Relaxed crystal structures

K2CuPdF6 (I4/mmm), relaxed in r2SCAN:
{"group": "I4/mmm", "cell": {"a": 5.927, "c": 8.136}, "sites": [["K", "4d", 0, 0.5, 0.25], ["Cu", "2a", 0, 0, 0], ["Pd", "2b", 0, 0, 0.5], ["F", "4e", 0, 0, 0.2356], ["F", "8h", 0.2444, 0.2444, 0]]}

NaPdF4 (P21/c), relaxed in r2SCAN:
{"group": "P2_1/c", "cell": {"a": 5.895, "b": 4.933, "c": 5.954, "beta": 109.8}, "sites": [["Pd", "2a", 0, 0, 0], ["Na", "2d", 0.5, 0, 0.5], ["F", "4e", 0.8645, 0.2684, 0.1703], ["F", "4e", 0.3134, 0.1681, 0.1256]]}

KPdF3 (Fd-3m), relaxed in r2SCAN:
{"group": "Fd-3m", "origin": 2, "cell": {"a": 11.068}, "sites": [["Pd", "16c", 0, 0, 0], ["K", "16d", 0.5, 0.5, 0.5], ["F", "48f", 0.3366, 0.125, 0.125]]}

LiPd2F5 (I41/amd), relaxed in r2SCAN:
{"group": "I4_1/amd", "origin": 2, "cell": {"a": 5.996, "c": 13.338}, "sites": [["Pd", "8c", 0, 0, 0], ["Li", "4b", 0, 0.25, 0.375], ["F", "4a", 0, 0.75, 0.125], ["F", "16h", 0, 0.5191, 0.3038]]}

LiFePdF6 (P42nm), relaxed in r2SCAN:
{"group": "P4_2nm", "cell": {"a": 4.77, "c": 9.38}, "sites": [["Pd", "2a", 0, 0, 0], ["Fe", "2a", 0, 0, 0.336], ["Li", "2a", 0, 0, 0.6698], ["F", "4c", 0.316, 0.316, 0.9944], ["F", "4c", 0.2874, 0.2874, 0.3282], ["F", "4c", 0.3016, 0.3016, 0.6845]]}

LiMnPdF6 (P42nm), relaxed in r2SCAN:
{"group": "P4_2nm", "cell": {"a": 4.852, "c": 9.225}, "sites": [["Pd", "2a", 0, 0, 0], ["Mn", "2a", 0, 0, 0.3409], ["Li", "2a", 0, 0, 0.6789], ["F", "4c", 0.3208, 0.3208, 0.9944], ["F", "4c", 0.2974, 0.2974, 0.3283], ["F", "4c", 0.3101, 0.3101, 0.6944]]}

ZnPdF4 (I41md), relaxed in r2SCAN:
{"group": "I4_1md", "cell": {"a": 6.867, "c": 6.516}, "sites": [["Zn", "4a", 0, 0, 0], ["Pd", "4a", 0, 0, 0.4975], ["F", "8b", 0, 0.1896, 0.7605], ["F", "8b", 0, 0.1985, 0.2313]]}

LiPdF4 (I41md), relaxed in r2SCAN:
{"group": "I4_1md", "cell": {"a": 6.866, "c": 6.009}, "sites": [["Li", "4a", 0, 0, 0.022], ["Pd", "4a", 0, 0, 0.5056], ["F", "8b", 0, 0.1849, 0.7572], ["F", "8b", 0, 0.1918, 0.2669]]}

LiPdF3 (R3c), relaxed in BEEF-vdW:
{"group": "R3c", "cell": {"a": 5.439, "c": 15.19}, "sites": [["Pd", "6a", 0, 0, 0], ["Li", "6a", 0, 0, 0.2807], ["F", "18b", 1.0072, 0.3497, 0.0778]]}

Pd2(OH)F3 (P21), relaxed in r2SCAN:
{"group": "P2_1", "cell": {"a": 4.744, "b": 5.309, "c": 6.607, "beta": 89.71}, "sites": [["Pd", "2a", 0.261, 0, 0.8762], ["Pd", "2a", 0.2514, -0.0101, 0.3746], ["O", "2a", 0.4897, 0.3516, 0.8751], ["H", "2a", 0.3274, 0.4655, 0.8715], ["F", "2a", 0.5068, 0.3279, 0.3758], ["F", "2a", 0.0138, 0.6462, 0.8749], ["F", "2a", -0.0082, 0.6537, 0.3728]]}
